Relaxed structures from a DFT study of a Ge dangling bond (backed by three Si) near the interface of SiO2 on relaxed Si0.75Ge0.25(001)

They can include metastable forms and reference structures, such as a clean host or a free molecule. Learned potentials proposed many of the starting structures, and made any amorphous part.

A periodic cell (Ge48H7O144Si224, net moment 1 μB), relaxed in HSE06:
423
Lattice="10.9898 10.9898 0 -10.9898 10.9898 0 0.0872 0.6446 30.3031" pbc="T T T"
H -8.27 8.339 0.046
O -0.371 5.256 0.129
O -0.382 16.267 0.156
O -0.081 0.359 0.332
O -0.085 11.356 0.33
O -5.694 9.112 0.439
O 5.268 9.097 0.439
O -7.47 10.933 0.413
O 3.5 10.92 0.409
Ge 1.72 7.33 0.578
Ge -4.387 12.194 0.554
Ge 6.592 12.183 0.552
Ge 1.713 18.305 0.559
Si 4.689 4.712 0.723
Si 4.687 15.701 0.725
Si 0.956 1.522 0.829
Si -4.419 6.26 0.752
Si -1.132 10.192 0.808
Si 9.859 10.185 0.807
Si 0.954 12.517 0.832
Si -4.417 17.25 0.752
Si -1.486 4.369 0.904
Si -1.491 15.36 0.913
Si -5.222 8.229 1.743
Si 5.761 8.225 1.742
Si -8.258 11.385 1.811
Si 2.725 11.382 1.812
Si 2.878 5.701 1.906
Si 0.1 8.499 1.944
Si -5.405 13.896 1.949
Si 5.584 13.892 1.946
Si 2.866 16.688 1.902
Si 0.101 19.482 1.944
Si -2.792 11.201 2.067
Si 8.197 11.199 2.062
Si -0.158 2.968 2.184
Si -0.159 13.96 2.189
Si -2.779 5.659 2.277
Si -2.785 16.648 2.284
Si -6.793 7.112 3.237
Si 4.202 7.111 3.245
Si -9.456 9.824 3.243
Si 1.533 9.826 3.246
Si 1.44 4.33 3.279
Si -1.318 7.153 3.341
Si -4.047 9.665 3.284
Si 6.941 9.664 3.278
Si -6.857 12.606 3.273
Si 4.132 12.603 3.27
Si 1.442 15.321 3.276
Si -1.314 18.141 3.337
Si -1.468 1.563 3.48
Si -4.066 4.153 3.469
Si -1.467 12.553 3.485
Si -4.069 15.143 3.476
Ge -5.491 11.11 4.604
Ge 5.499 11.109 4.601
Ge 0.062 0.147 4.665
Si 2.794 2.969 4.674
Ge -5.49 5.655 4.676
Ge 0.048 5.699 4.674
Ge 5.498 5.654 4.685
Si -8.139 8.461 4.652
Si -2.664 8.454 4.744
Si 2.85 8.461 4.652
Si 8.328 8.453 4.738
Ge 0.062 11.137 4.67
Si 2.793 13.959 4.67
Ge 0.048 16.686 4.675
Si -2.719 2.91 4.888
Si -2.72 13.9 4.892
Ge 1.431 1.581 6.077
Si -1.313 4.319 6.125
Si 4.126 4.302 6.101
Ge -4.054 7.041 6.088
Ge 1.455 7.098 6.071
Si -6.833 9.791 6.077
Si -1.31 9.794 6.116
Si 4.157 9.792 6.076
Si 9.68 9.794 6.112
Ge -4.125 12.477 6.138
Ge 6.864 12.477 6.135
Ge 1.432 12.573 6.078
Si -1.312 15.309 6.127
Si 4.127 15.293 6.095
Ge -4.05 18.032 6.088
Ge 1.455 18.087 6.07
Si -5.46 8.443 7.443
Si 5.532 8.443 7.442
Si 0.047 2.949 7.47
Si -2.682 5.666 7.485
Si 2.792 5.679 7.466
Si 0.046 8.439 7.481
Si -2.677 11.141 7.487
Si 8.313 11.141 7.484
Si -8.18 11.16 7.455
Si 2.811 11.162 7.454
Si -5.496 13.92 7.469
Si 0.047 13.939 7.471
Si 5.495 13.921 7.466
Si -2.682 16.656 7.487
Si 2.793 16.668 7.463
Si 0.045 19.429 7.479
Si -1.332 1.573 8.809
Si 1.434 4.294 8.811
Si -6.835 7.075 8.792
Si -1.344 7.069 8.823
Si 4.156 7.075 8.792
Si -9.543 9.788 8.819
Si -4.062 9.774 8.805
Si 1.448 9.789 8.819
Si 6.929 9.775 8.804
Si -6.854 12.559 8.823
Si -1.331 12.563 8.81
Si 4.137 12.561 8.822
Si -4.061 15.259 8.805
Si 1.435 15.284 8.81
Si 6.929 15.258 8.804
Si -1.343 18.06 8.823
Si -2.677 2.932 10.181
Ge 0.019 5.645 10.182
Si -8.174 8.428 10.189
Si -2.713 8.437 10.177
Si 2.817 8.429 10.188
Ge -5.446 11.169 10.183
Ge 0.052 11.171 10.195
Ge 5.545 11.17 10.182
Si -8.188 13.942 10.184
Si -2.677 13.922 10.182
Si 2.802 13.942 10.183
Ge 0.02 16.636 10.182
Ge -5.47 16.654 10.16
Ge 5.52 16.654 10.159
Si -2.713 19.428 10.177
Ge 0.051 22.161 10.194
Si -1.359 9.783 11.544
Si -1.36 20.773 11.544
Si -1.347 4.27 11.592
Ge 1.437 7.028 11.58
Ge -4.082 7.063 11.584
Si -6.817 9.786 11.569
Si 4.174 9.787 11.568
Ge -9.54 12.593 11.616
Ge -4.04 12.575 11.611
Ge 1.451 12.593 11.616
Ge 6.95 12.576 11.611
Si -6.841 15.287 11.567
Si -1.346 15.26 11.591
Si 4.15 15.287 11.567
Ge 1.437 18.017 11.581
Ge -4.082 18.053 11.583
Si -2.708 5.649 12.932
Si -0.018 8.4 12.881
Si -8.126 11.175 12.94
Si 2.864 11.176 12.939
Si -5.442 14.002 12.95
Si 5.549 14.002 12.95
Si -2.708 16.64 12.931
Si -0.019 19.39 12.881
Si 0.04 2.972 13.003
Si 2.789 5.608 12.978
Si -5.492 8.425 12.971
Si 5.498 8.426 12.971
Si -2.655 11.15 12.961
Si 8.335 11.15 12.961
Si 0.041 13.962 13.003
Si 2.79 16.597 12.978
Si 1.382 9.782 14.126
Si 1.382 20.771 14.126
Si -1.335 6.984 14.268
Si 4.074 7.056 14.3
Si -4.016 9.736 14.272
Si 6.974 9.736 14.272
Si -6.734 12.588 14.284
Si -1.332 12.581 14.319
Si 4.256 12.588 14.284
Si 9.658 12.581 14.319
Si -4.112 15.392 14.348
Si 6.878 15.392 14.348
Si -1.335 17.974 14.268
Si 4.074 18.045 14.3
Si 1.443 4.272 14.419
Si 1.443 15.261 14.418
Si -2.651 8.37 15.635
Si 2.636 8.425 15.559
Ge 0.088 11.14 15.614
Ge -5.306 11.171 15.639
Ge 5.684 11.171 15.639
Si -2.704 14.003 15.622
Si 8.286 14.003 15.622
Si -2.651 19.36 15.634
Si 2.636 19.415 15.559
Ge 0.088 22.13 15.614
Si -8.156 13.82 15.729
Si 2.834 13.82 15.729
Ge 0.054 5.723 15.795
Ge 5.466 5.817 15.777
Ge 0.054 16.713 15.795
Ge 5.466 16.807 15.777
Ge -7.238 10.153 16.687
Ge 3.752 10.154 16.687
Si -0.873 9.346 16.826
Si -8.968 11.819 16.822
Si 2.021 11.82 16.821
Si -0.873 20.335 16.827
Si 0.863 7.699 16.956
Si -3.882 12.571 16.997
Si 7.108 12.57 16.997
Si 0.863 18.688 16.956
Si -4.097 7.245 17.128
Si 6.893 7.245 17.127
Si -6.79 15.229 17.063
Si 4.201 15.229 17.064
Ge -1.236 4.13 17.164
Ge -1.236 15.12 17.163
H -0.227 3.067 17.614
H -0.227 14.057 17.614
O -2.65 11.969 17.927
O 8.34 11.968 17.927
O -3.45 6.11 18.087
H -7.047 9.752 18.14
H 3.942 9.752 18.14
O -3.45 17.101 18.087
O 3.271 5.065 18.179
O -4.667 8.384 18.175
O 6.322 8.385 18.173
Si -5.532 13.618 18.249
Si 5.458 13.618 18.25
O 3.272 16.055 18.179
O -1.266 9.78 18.373
O -1.267 20.769 18.373
O -9.15 11.679 18.484
O 1.839 11.68 18.483
O 1.086 7.591 18.607
O -6.66 12.492 18.648
O 4.33 12.492 18.648
O 1.086 18.581 18.607
Si -2.263 5.401 18.915
Si -2.262 16.391 18.914
Si -2.157 10.937 19.064
Si 8.833 10.936 19.064
O 0.866 5.108 19.302
O 0.866 16.097 19.301
O 2.237 2.962 19.386
Si 2.36 4.536 19.408
O -1.245 6.561 19.442
Si -8.092 12.501 19.396
Si 2.898 12.5 19.397
O 2.239 13.952 19.389
Si 2.36 15.526 19.409
O -1.244 17.55 19.441
Si -4.529 9.051 19.644
Si 6.46 9.05 19.643
Si 0.355 6.6 19.656
O -3.508 10.293 19.674
O 7.482 10.292 19.674
O -4.934 14.13 19.663
O 6.055 14.131 19.664
Si 0.355 17.589 19.656
O -2.934 4.713 20.226
O -5.982 9.577 20.159
O 5.007 9.576 20.159
O -1.275 11.687 20.212
O 9.715 11.687 20.211
O -2.934 15.703 20.224
Si -4.382 15.186 20.73
Si 6.608 15.186 20.731
O 2.964 4.928 20.842
O -4.005 7.982 20.755
O 6.983 7.979 20.753
O 2.964 15.92 20.843
O 3.799 7.382 20.889
O -7.835 12.053 20.914
O 3.155 12.051 20.913
O -5.46 16.381 20.854
O 5.53 16.381 20.856
O 3.801 18.373 20.89
O 0.741 6.915 21.186
O 0.742 17.903 21.186
Si 4.107 5.888 21.413
Si -6.789 8.867 21.379
Si 4.2 8.865 21.379
Si 4.107 16.879 21.414
Si -0.707 11.318 21.687
Si 10.283 11.318 21.686
O -8.104 9.668 21.836
O 2.886 9.666 21.836
O -1.012 9.75 21.886
O -10.11 11.494 21.929
O 0.879 11.492 21.928
O -1.01 20.74 21.885
Si -8.531 11.213 22.097
Si 2.459 11.212 22.096
O -4.22 14.419 22.129
O 6.769 14.418 22.13
Si -4.252 8.036 22.36
Si 6.738 8.034 22.357
O -5.717 8.703 22.603
O 5.273 8.699 22.602
Si 0.435 6.654 22.746
Si 0.434 17.643 22.746
O -1.495 12.16 22.81
O 9.494 12.16 22.808
O -4.141 6.548 22.947
O -4.137 17.536 22.946
O 4.032 5.842 23.019
O 4.03 16.834 23.02
O -0.067 5.167 23.14
O -0.86 7.513 23.133
O -3.153 8.928 23.11
O 7.836 8.929 23.105
O -0.065 16.156 23.142
O -0.863 18.501 23.128
Si -1.549 8.944 23.163
Si -1.55 19.933 23.159
O 1.753 6.994 23.627
O -7.989 11.608 23.564
O 3 11.608 23.563
Si -4.619 14.07 23.649
Si 6.371 14.069 23.65
O 1.751 17.987 23.628
O -5.965 13.205 23.745
O 5.027 13.201 23.746
Si 3.094 6.327 24.247
Si -1.899 12.841 24.214
Si 9.092 12.842 24.213
Si 3.093 17.319 24.248
O -3.467 13.144 24.262
O 7.524 13.145 24.264
O -1.07 3.202 24.381
Si -0.954 4.789 24.445
Si -3.951 5.874 24.404
O -1.07 14.191 24.382
Si -0.952 15.778 24.448
Si -3.948 16.863 24.403
O -2.393 5.513 24.549
O -4.765 15.466 24.462
O 6.223 15.466 24.462
O -1.137 9.564 24.558
Si -7.04 12.385 24.62
Si 3.948 12.385 24.62
O -2.39 16.502 24.55
O -1.14 20.551 24.555
O 2.77 5.042 25.151
O 3.891 7.398 25.155
O 2.769 16.035 25.153
O 3.888 18.392 25.155
O -7.943 13.452 25.416
O 3.046 13.456 25.412
O -4.511 6.933 25.502
O -1.591 11.924 25.497
O 9.403 11.924 25.494
O -4.508 17.922 25.501
O -6.342 11.428 25.737
O 4.64 11.427 25.739
O -0.173 5.196 25.791
Si -0.931 10.502 25.811
O -0.171 16.183 25.794
Si -0.93 21.489 25.808
O 0.664 10.64 26.016
O 0.665 21.621 26.011
Si 3.156 3.872 26.177
Si -5.868 7.521 26.203
Si 5.125 7.519 26.202
Si 3.156 14.863 26.176
O -5.77 9.063 26.685
O 5.225 9.061 26.681
O -6.391 15.07 26.871
O 4.598 15.07 26.87
Si -6.501 10.467 27.046
Si 4.486 10.46 27.044
O -1.595 9.848 27.133
O -1.598 20.838 27.131
O 2.905 10.237 27.298
O -8.083 10.256 27.302
O 2.155 3.872 27.415
Si -0.422 5.13 27.374
Si -9.563 10.848 27.416
Si 1.432 10.844 27.419
O 2.155 14.862 27.416
Si -0.424 16.106 27.377
O 4.871 6.611 27.515
O 4.866 17.601 27.514
O -1.914 5.646 27.738
O -1.916 16.624 27.737
O -9.65 12.408 27.759
O 1.364 12.403 27.771
O -0.279 14.58 27.947
O -0.278 3.608 27.953
O 0.665 6.144 28.038
Si -5.855 16.079 28.01
Si 5.135 16.08 28.008
O -4.292 15.703 28.147
O 6.7 15.707 28.139
O 0.661 17.11 28.055
Si 1.17 2.931 28.248
Si 1.175 13.917 28.251
O 0.62 10.012 28.543
O -5.931 11.081 28.452
O 5.05 11.074 28.452
O 0.618 21.003 28.539
Si -0.938 9.537 28.573
Si -0.938 20.523 28.568
Si -3.046 5.432 28.864
Si -3.046 16.419 28.867
O -0.901 7.987 28.964
O -0.899 18.971 28.951
Si 0.305 6.976 29.383
Si 0.301 17.96 29.388
O -3.615 6.809 29.543
O -6.56 15.927 29.459
O 4.435 15.927 29.459
O -3.61 17.798 29.543
H -3.585 13.38 29.629
H 7.386 13.368 29.62
O -1.751 10.319 29.721
O 9.24 10.311 29.721
O 1.543 2.987 29.81
O 1.541 13.985 29.814
O -2.437 4.479 30.042
O -2.432 15.468 30.044
Si -5.919 11.209 30.093
Si 5.052 11.196 30.093

A periodic cell (Ge48H7O144Si224, charge -1), relaxed in HSE06:
423
Lattice="10.9898 10.9898 0 -10.9898 10.9898 0 0.0872 0.6446 30.3031" pbc="T T T"
H -8.274 8.342 0.066
O -0.322 5.266 0.177
O -0.381 16.261 0.164
O -0.084 0.35 0.349
O -0.088 11.358 0.337
Ge 1.998 7.583 0.38
O -5.698 9.115 0.446
O 5.341 9.137 0.431
O -7.471 10.937 0.416
O 3.537 10.96 0.409
Ge 6.61 12.202 0.549
Ge -4.381 12.197 0.568
Ge 1.711 18.306 0.578
Si 4.636 4.728 0.741
Si 4.697 15.706 0.735
Si 0.948 1.523 0.837
Si -4.413 6.271 0.77
Si -1.103 10.156 0.815
Si 9.852 10.185 0.831
Si 0.958 12.508 0.834
Si -4.446 17.245 0.757
Si -1.464 4.394 0.906
Si -1.495 15.356 0.921
Si 5.741 8.226 1.738
Si 2.776 5.76 1.818
Si -5.224 8.237 1.754
Si 0.177 8.425 1.843
Si -8.258 11.391 1.815
Si 2.731 11.368 1.808
Si -5.419 13.906 1.943
Si 2.868 16.684 1.911
Si 5.589 13.894 1.954
Si 0.095 19.479 1.96
Si -2.776 11.185 2.06
Si 8.187 11.199 2.077
Si -0.161 2.973 2.192
Si -0.158 13.953 2.191
Si -2.767 5.671 2.287
Si -2.8 16.646 2.281
Si 1.455 4.34 3.249
Si -6.794 7.113 3.245
Si 4.156 7.085 3.199
Si -9.457 9.827 3.249
Si 1.516 9.792 3.206
Si -1.287 7.181 3.3
Si -4.042 9.669 3.289
Si 6.93 9.654 3.281
Si -6.857 12.61 3.276
Si 4.129 12.601 3.268
Si 1.44 15.316 3.28
Si -1.325 18.135 3.341
Si -1.471 1.564 3.482
Si -4.058 4.159 3.468
Si -1.467 12.543 3.486
Si -4.081 15.141 3.478
Ge 0.046 5.697 4.646
Si 2.846 8.455 4.627
Ge -5.492 11.111 4.602
Ge 0.072 11.119 4.65
Ge 5.495 11.107 4.602
Ge 0.059 0.149 4.67
Si 2.782 2.977 4.663
Ge -5.486 5.655 4.678
Ge 5.477 5.665 4.662
Si -2.646 8.445 4.728
Si -8.141 8.461 4.657
Si 8.321 8.451 4.742
Si 2.795 13.956 4.672
Ge 0.043 16.682 4.675
Si -2.719 2.912 4.892
Si -2.723 13.896 4.884
Ge 1.434 1.584 6.075
Si -1.307 4.327 6.114
Si 4.122 4.303 6.09
Ge -4.044 7.045 6.08
Ge 1.452 7.094 6.051
Si -6.832 9.792 6.078
Si -1.308 9.793 6.107
Si 4.148 9.782 6.064
Si 9.677 9.792 6.112
Ge -4.126 12.476 6.137
Ge 6.862 12.476 6.132
Ge 1.428 12.562 6.068
Si -1.317 15.304 6.124
Si 4.128 15.292 6.094
Ge -4.064 18.025 6.079
Ge 1.45 18.085 6.07
Si -5.456 8.441 7.438
Si 5.527 8.442 7.435
Si 2.809 11.156 7.447
Si 0.045 2.951 7.464
Si -2.681 5.664 7.48
Si 2.788 5.68 7.454
Si 0.047 8.434 7.47
Si -2.675 11.138 7.48
Si 8.311 11.141 7.483
Si -8.182 11.16 7.453
Si -5.5 13.922 7.462
Si 0.048 13.933 7.464
Si 5.494 13.919 7.465
Si -2.688 16.655 7.479
Si 2.793 16.666 7.462
Si 0.042 19.427 7.48
Si -1.332 1.574 8.804
Si 1.434 4.294 8.805
Si -6.834 7.074 8.788
Si -1.343 7.069 8.817
Si 4.152 7.073 8.785
Si -9.543 9.787 8.817
Si -4.061 9.773 8.801
Si 1.446 9.785 8.812
Si 6.925 9.772 8.799
Si -6.854 12.56 8.819
Si -1.332 12.56 8.806
Si 4.135 12.556 8.816
Si -4.064 15.257 8.801
Si 1.433 15.28 8.806
Si 6.93 15.258 8.8
Si -1.348 18.056 8.819
Si -2.677 2.932 10.178
Ge 0.019 5.644 10.177
Si -8.173 8.427 10.186
Si -2.712 8.435 10.173
Si 2.816 8.428 10.184
Ge -5.446 11.169 10.178
Ge 0.052 11.168 10.189
Ge 5.543 11.168 10.178
Si -8.189 13.942 10.18
Si -2.678 13.921 10.177
Si 2.802 13.939 10.179
Ge 0.018 16.633 10.177
Ge -5.472 16.654 10.155
Ge 5.521 16.652 10.156
Si -2.715 19.426 10.173
Ge 0.05 22.161 10.191
Si -1.359 9.781 11.54
Si -1.36 20.772 11.54
Si -1.346 4.27 11.589
Ge 1.437 7.026 11.576
Ge -4.081 7.062 11.581
Si -6.816 9.785 11.566
Si 4.173 9.784 11.566
Ge -9.539 12.592 11.613
Ge -4.04 12.574 11.607
Ge 1.45 12.59 11.613
Ge 6.95 12.574 11.606
Si -6.841 15.287 11.564
Si -1.347 15.259 11.589
Si 4.149 15.286 11.563
Ge 1.436 18.015 11.576
Ge -4.084 18.052 11.581
Si -2.707 5.649 12.93
Si -0.018 8.398 12.878
Si -8.126 11.174 12.937
Si 2.864 11.173 12.938
Si -5.441 14 12.946
Si 5.549 14.001 12.946
Si -2.708 16.639 12.93
Si -0.019 19.389 12.877
Si 0.041 2.971 13.001
Si 2.789 5.607 12.975
Si -5.491 8.425 12.969
Si 5.498 8.425 12.969
Si -2.654 11.148 12.958
Si 8.335 11.149 12.958
Si 0.041 13.96 13
Si 2.789 16.596 12.974
Si 1.383 9.778 14.126
Si 1.382 20.769 14.125
Si -1.334 6.985 14.267
Si 4.073 7.055 14.298
Si -4.013 9.735 14.271
Si 6.975 9.736 14.271
Si -6.732 12.586 14.282
Si -1.33 12.579 14.316
Si 4.258 12.587 14.282
Si 9.659 12.578 14.317
Si -4.111 15.39 14.345
Si 6.879 15.39 14.345
Si -1.336 17.975 14.267
Si 4.073 18.044 14.297
Si 1.443 4.27 14.416
Si 1.443 15.261 14.415
Si -2.647 8.372 15.636
Si 2.635 8.422 15.561
Ge 0.089 11.138 15.613
Ge -5.302 11.171 15.638
Ge 5.687 11.172 15.64
Si -2.702 14.001 15.619
Si 8.286 13.999 15.62
Si -2.649 19.363 15.636
Si 2.635 19.412 15.558
Ge 0.089 22.128 15.614
Si -8.155 13.818 15.725
Si 2.835 13.82 15.725
Ge 0.056 5.723 15.794
Ge 5.467 5.817 15.772
Ge 0.055 16.714 15.793
Ge 5.468 16.808 15.772
Ge -7.234 10.15 16.685
Ge 3.754 10.152 16.685
Si -0.869 9.347 16.831
Si -8.965 11.816 16.82
Si 2.024 11.818 16.818
Si -0.871 20.337 16.832
Si 0.865 7.696 16.963
Si -3.876 12.57 16.998
Si 7.111 12.571 17.001
Si 0.863 18.688 16.959
Si -4.095 7.245 17.124
Si 6.892 7.247 17.123
Si -6.789 15.228 17.056
Si 4.202 15.229 17.056
Ge -1.235 4.128 17.158
Ge -1.236 15.12 17.16
H -0.227 3.065 17.611
H -0.227 14.057 17.613
O -2.647 11.974 17.936
O 8.339 11.971 17.94
O -3.449 6.109 18.083
H -7.045 9.748 18.138
H 3.943 9.752 18.139
O -3.449 17.104 18.084
O 3.272 5.061 18.175
O -4.662 8.384 18.175
O 6.319 8.385 18.17
Si -5.528 13.622 18.242
Si 5.459 13.621 18.246
O 3.276 16.056 18.174
O -1.258 9.787 18.378
O -1.261 20.775 18.38
O -9.142 11.675 18.485
O 1.843 11.679 18.482
O 1.087 7.583 18.615
O -6.653 12.491 18.637
O 4.335 12.489 18.641
O 1.087 18.576 18.611
Si -2.263 5.397 18.909
Si -2.264 16.389 18.911
Si -2.151 10.941 19.072
Si 8.834 10.937 19.075
O 0.865 5.096 19.293
O 0.87 16.09 19.294
O 2.246 2.956 19.39
Si 2.362 4.53 19.405
O -1.244 6.554 19.439
Si -8.08 12.496 19.394
Si 2.904 12.498 19.393
O 2.247 13.951 19.383
Si 2.366 15.525 19.403
O -1.242 17.544 19.44
Si -4.522 9.049 19.645
Si 6.457 9.047 19.642
Si 0.354 6.586 19.659
O -3.501 10.29 19.678
O 7.484 10.284 19.679
O -4.944 14.14 19.66
O 6.039 14.141 19.665
Si 0.357 17.58 19.656
O -2.937 4.708 20.218
O -5.975 9.577 20.159
O 5.005 9.575 20.159
O -1.275 11.691 20.224
O 9.709 11.686 20.227
O -2.94 15.705 20.221
O 6.976 7.97 20.747
Si -4.389 15.192 20.728
Si 6.605 15.19 20.731
O 2.961 4.928 20.838
O -4 7.978 20.755
O 2.97 15.919 20.836
O 3.787 7.385 20.884
O -7.808 12.05 20.91
O 3.164 12.052 20.91
O -5.465 16.389 20.855
O 5.535 16.391 20.864
O 3.799 18.376 20.882
O 0.736 6.881 21.194
O 0.742 17.88 21.189
Si 4.099 5.893 21.413
Si -6.784 8.866 21.377
Si 4.195 8.865 21.378
Si 4.106 16.884 21.413
Si -0.7 11.326 21.699
Si 10.296 11.346 21.703
O -8.098 9.668 21.833
O 2.886 9.673 21.839
O -0.993 9.757 21.898
O -10.091 11.51 21.907
O 0.887 11.509 21.929
O -0.998 20.775 21.937
Si -8.516 11.217 22.093
Si 2.466 11.222 22.099
O -4.227 14.422 22.125
O 6.773 14.421 22.127
Si -4.243 8.037 22.36
Si 6.734 8.028 22.352
O -5.713 8.696 22.6
O 5.267 8.689 22.598
Si 0.419 17.628 22.748
Si 0.424 6.638 22.758
O -1.485 12.167 22.825
O 9.545 12.229 22.819
O -4.129 17.534 22.946
O 4.022 5.849 23.017
O -4.118 6.554 22.956
O 4.021 16.846 23.018
O -0.876 7.503 23.114
O -3.15 8.946 23.099
O 7.828 8.937 23.087
O -0.882 18.492 23.1
O -0.078 5.159 23.178
Si -1.544 8.943 23.165
O -0.083 16.142 23.151
Si -1.559 19.928 23.174
O 1.743 6.992 23.631
O -7.982 11.607 23.563
O 3.01 11.622 23.562
Si -4.623 14.075 23.646
O 1.732 17.975 23.634
O -5.963 13.201 23.739
O 5.045 13.201 23.746
Si 6.382 14.079 23.651
Si -1.901 12.833 24.237
Si 9.116 12.865 24.241
Si 3.087 6.326 24.253
O -3.465 13.16 24.259
O 7.547 13.17 24.262
Si 3.083 17.322 24.252
Si -3.948 5.883 24.419
O -1.059 14.173 24.433
Si -3.955 16.861 24.407
O -1.049 3.215 24.489
Si -0.945 4.809 24.51
O -4.783 15.47 24.456
O 6.22 15.476 24.457
Si -0.957 15.765 24.468
O -2.395 5.516 24.586
O -1.129 9.541 24.566
Si -7.037 12.387 24.623
Si 3.964 12.389 24.624
O -2.401 16.48 24.556
O -1.178 20.491 24.601
O 2.768 5.036 25.149
O 3.886 7.396 25.157
O 2.78 16.034 25.155
O 3.872 18.404 25.153
O -7.943 13.453 25.412
O 3.068 13.462 25.42
O -4.529 6.946 25.502
O -1.638 11.886 25.506
O 9.391 11.894 25.487
O -4.513 17.927 25.496
O -6.336 11.435 25.74
O 4.661 11.425 25.73
O -0.156 5.268 25.83
Si -0.944 10.477 25.828
O -0.174 16.202 25.802
Si -0.948 21.463 25.825
O 0.648 10.665 26.01
O 0.65 21.589 26.012
Si 3.152 3.87 26.183
Si -5.886 7.532 26.206
Si 5.119 7.518 26.208
Si 3.172 14.868 26.188
O -5.796 9.072 26.689
O 5.219 9.06 26.681
O -6.396 15.068 26.874
O 4.615 15.079 26.878
Si 4.485 10.465 27.042
O -1.589 9.797 27.143
Si -6.508 10.484 27.057
O -1.614 20.842 27.16
O -8.095 10.306 27.31
O 2.901 10.257 27.265
O 2.148 3.862 27.415
Si -0.4 5.205 27.425
Si -9.588 10.863 27.418
Si 1.427 10.862 27.411
O 2.168 14.878 27.424
Si -0.424 16.118 27.387
O 4.874 6.604 27.514
O 4.847 17.61 27.514
O -1.906 5.715 27.744
O -9.733 12.424 27.729
O -1.918 16.628 27.747
O 1.381 12.424 27.752
O -0.27 14.59 27.944
O -0.29 3.662 27.971
Si -5.857 16.073 28.02
Si 5.148 16.095 28.015
O 0.699 6.173 28.105
O -4.29 15.697 28.141
O 6.718 15.751 28.133
O 0.661 17.123 28.064
Si 1.139 2.946 28.249
Si 1.184 13.927 28.254
O 5.053 11.087 28.441
O 0.613 10.047 28.532
O -5.928 11.087 28.459
O 0.612 21.009 28.549
Si -0.925 9.516 28.595
Si -0.944 20.526 28.593
Si -3.032 5.483 28.869
Si -3.052 16.414 28.875
O -0.851 7.985 29.029
O -0.901 18.973 28.971
Si 0.3 17.963 29.405
Si 0.414 7.024 29.488
O -6.557 15.918 29.464
O 4.451 15.934 29.465
O -3.627 6.846 29.553
H -3.588 13.372 29.631
H 7.435 13.409 29.646
O -3.626 17.788 29.55
O -1.749 10.326 29.72
O 9.233 10.31 29.745
O 1.537 2.965 29.805
O 1.54 13.987 29.817
O -2.422 4.524 30.037
O -2.43 15.463 30.046
Si -5.915 11.217 30.104
Si 5.075 11.218 30.084
